Relaxed structures from a DFT study of these cases:
- the reaction HexSH → C6H13S* + H* (by S-H scission, opening one of the surface's Si-O bonds; HexSH = hexanethiol) on amorphous SiO2 with 4.1 OH per nm²
- the reaction OH* + HexSH → C6H13S* + H2O (HexSH = hexanethiol) on amorphous SiO2 with 4.1 OH per nm²
- hexanethiol adsorbed on amorphous SiO2 with 4.1 OH per nm²

They can include metastable forms and reference structures, such as a clean host or a free molecule. Learned potentials proposed many of the starting structures, and made any amorphous part.

A slab (C6H24O59SSi29), relaxed in r2SCAN+rVV10 with the first 34 atoms held:
119
Lattice="12.0481 0 0 -0.1842 12.0409 0 0 0 32.5" pbc="T T F"
H 6.495 8.504 6
H 1.397 2.37 6.221
H 5.891 4.253 6.189
H 11.44 11.547 6.236
O 0.269 11.59 6.618
O 0.771 2.226 6.933
O 8.161 3.645 7.092
H 10.634 4.226 7.212
Si 6.606 3.958 7.436
Si 6.571 8.685 7.449
Si 0.771 0.764 7.654
O 7.192 10.182 7.744
H 2.94 4.14 7.884
Si 9.444 3.98 8.027
O 5.941 2.668 8.148
O 7.549 7.546 8.092
O 5.076 8.57 8.086
O 2.237 0.405 8.21
O 6.488 5.182 8.481
O 9.145 0.083 8.704
O 11.695 0.874 8.784
O 9.067 5.368 8.81
O 3.884 10.753 8.875
O 9.703 2.679 8.951
Si 7.654 6.183 8.968
Si 7.948 10.878 9
Si 3.326 0.06 9.346
Si 10.2 1.178 9.301
Si 4.285 9.267 9.312
O 8.806 9.659 9.647
O 2.968 8.441 9.835
O 6.863 11.426 10.101
O 5.329 9.28 10.562
O 2.308 11.819 10.685
Si 3.01 4.299 9.33
O 3.01 5.894 9.464
O 4.469 1.164 9.66
Si 5.359 2.516 9.663
O 4.379 3.747 9.988
O 1.801 3.599 10.155
O 7.313 6.431 10.526
Si 2.849 7.022 10.578
O 6.53 2.625 10.793
O 10.329 1.087 10.905
Si 9.204 9.48 11.214
O 1.405 6.792 11.282
O 11.726 3.261 11.544
O 10.683 10.02 11.5
O 4.138 7.029 11.578
Si 1.293 3.316 11.67
O 9.02 7.96 11.703
Si 7.1 11.472 11.715
O 9.037 3.17 11.771
Si 10.448 2.353 11.92
Si 7.678 7.085 11.947
Si 4.97 8.398 11.913
Si 7.599 2.441 11.994
Si 2.007 0.291 12.136
O 7.914 0.861 12.088
O 8.183 10.358 12.093
O 1.962 1.926 12.216
O 0.326 11.815 12.366
O 6.422 7.983 12.491
O 1.675 4.581 12.644
O 5.86 11.26 12.736
Si 1.155 6.131 12.75
Si 11.412 10.61 12.815
O 3.975 9.245 12.862
O 7.984 5.995 13.094
O 2.753 11.621 13.266
O 10.713 1.831 13.412
O 11.696 6.169 13.352
O 0.23 9.358 13.364
O 7.099 2.82 13.496
O 1.947 7.189 13.716
O 10.376 11.268 13.893
Si 3.362 10.273 13.952
Si 1.149 8.469 14.365
Si 5.949 11.272 14.39
Si 10.281 0.722 14.509
Si 8.306 6.227 14.676
Si 7.339 1.876 14.813
H 4.125 2.786 14.757
O 9.685 7.083 14.791
O 6.184 0.767 14.872
O 8.76 1.126 14.892
Si 11.219 6.572 14.886
O 2.275 9.502 14.888
O 4.55 10.693 14.944
H 2.431 2.403 15.022
O 7.215 10.482 14.977
H 2.832 4.882 15.086
H 7.171 9.514 15.065
S 6.616 7.258 15.44
O 0.123 7.793 15.422
C 3.318 2.831 15.495
O 8.646 4.866 15.474
H 7.976 4.207 15.757
O 11.128 0.905 15.874
O 11.399 5.332 15.9
H 11.909 0.367 16.008
C 3.07 4.26 15.955
H 5.145 4.787 16.008
H 10.615 4.774 15.983
O 7.159 2.833 16.133
H 3.901 6.892 16.071
H 3.592 2.179 16.331
H 6.251 2.953 16.433
H 2.193 4.303 16.608
C 4.271 4.873 16.668
C 4.061 6.345 17.006
C 6.598 6.779 17.215
H 6.888 5.73 17.281
H 4.492 4.305 17.584
H 3.137 6.457 17.583
C 5.201 6.999 17.789
H 7.337 7.371 17.752
H 5.009 8.073 17.869
H 5.22 6.608 18.813

A slab (C6H26O60SSi29), relaxed in r2SCAN+rVV10 with the first 34 atoms held:
122
Lattice="12.0481 0 0 -0.1842 12.0409 0 0 0 32.5" pbc="T T F"
H 6.495 8.504 6
H 1.397 2.37 6.221
H 5.891 4.253 6.189
H 11.44 11.547 6.236
O 0.269 11.59 6.618
O 0.771 2.226 6.933
O 8.161 3.645 7.092
H 10.634 4.226 7.212
Si 6.606 3.958 7.436
Si 6.571 8.685 7.449
Si 0.771 0.764 7.654
O 7.192 10.182 7.744
H 2.94 4.14 7.884
Si 9.444 3.98 8.027
O 5.941 2.668 8.148
O 7.549 7.546 8.092
O 5.076 8.57 8.086
O 2.237 0.405 8.21
O 6.488 5.182 8.481
O 9.145 0.083 8.704
O 11.695 0.874 8.784
O 9.067 5.368 8.81
O 3.884 10.753 8.875
O 9.703 2.679 8.951
Si 7.654 6.183 8.968
Si 7.948 10.878 9.001
Si 3.326 0.06 9.347
Si 10.2 1.178 9.301
Si 4.285 9.267 9.312
O 8.806 9.659 9.647
O 2.968 8.441 9.835
O 6.863 11.426 10.101
O 5.329 9.28 10.562
O 2.308 11.819 10.685
Si 2.981 4.285 9.342
O 2.875 5.872 9.535
O 4.461 1.176 9.662
Si 5.352 2.53 9.667
O 4.379 3.774 9.972
O 1.811 3.508 10.157
O 7.327 6.422 10.537
Si 2.835 7.039 10.622
O 6.507 2.633 10.819
O 10.346 1.08 10.899
Si 9.215 9.462 11.214
O 1.443 6.918 11.438
O 11.706 3.283 11.541
O 10.711 9.951 11.54
O 4.169 7.007 11.56
Si 1.274 3.297 11.676
O 9.006 7.955 11.722
Si 7.117 11.486 11.697
O 9.03 3.161 11.76
Si 10.442 2.356 11.904
Si 4.982 8.386 11.892
Si 7.592 2.445 12.011
Si 7.659 7.08 11.973
O 7.933 0.868 12.063
O 8.213 10.381 12.09
Si 2.027 0.248 12.162
O 1.853 1.873 12.245
O 6.426 8.025 12.481
O 0.448 11.57 12.528
O 1.683 4.585 12.613
O 5.87 11.285 12.704
Si 1.063 6.106 12.799
O 3.963 9.232 12.801
Si 11.396 10.465 12.913
O 11.532 5.939 13.094
O 7.885 6.058 13.188
O 2.924 11.7 13.224
O 10.773 1.735 13.353
O 7.129 2.787 13.532
O -0.043 9.152 13.636
Si 3.431 10.301 13.879
O 10.303 11.183 13.905
O 1.63 7.091 13.985
Si 5.981 11.282 14.349
O 10.056 4.111 14.428
H 8.108 10.579 14.449
Si 10.309 0.668 14.456
H 4.459 3.438 14.473
Si 10.834 5.542 14.524
H 3.723 5.028 14.605
Si 1.087 8.507 14.606
O 2.278 9.583 14.733
O 8.765 0.967 14.811
Si 7.395 1.842 14.845
H 10.584 3.381 14.77
Si 8.118 6.454 14.779
O 7.246 10.38 14.836
O 6.204 0.752 14.888
O 9.739 6.676 14.877
O 4.635 10.613 14.907
H 7.289 8.621 14.997
H 2.826 3.602 15.129
C 3.818 4.06 15.102
O 7.272 7.702 15.3
O 11.271 0.963 15.723
H 8.17 4.452 15.699
O 7.641 5.257 15.746
O 11.96 5.332 15.67
H 2.473 6.272 16.114
O 7.44 2.682 16.217
H 0.159 6.134 16.163
H 6.724 3.301 16.403
H 11.137 0.487 16.544
C 4.391 4.212 16.507
H 5.336 4.767 16.453
S 0.272 8.337 16.558
H 3.98 6.909 16.749
H 4.606 3.219 16.921
C 3.078 6.345 17.021
H 2.518 9.051 17.132
C 3.461 4.941 17.476
H 2.545 4.353 17.61
C 1.765 8.453 17.646
C 2.31 7.105 18.093
H 3.943 4.998 18.459
H 1.486 6.49 18.472
H 1.403 9.029 18.498
H 2.971 7.288 18.948
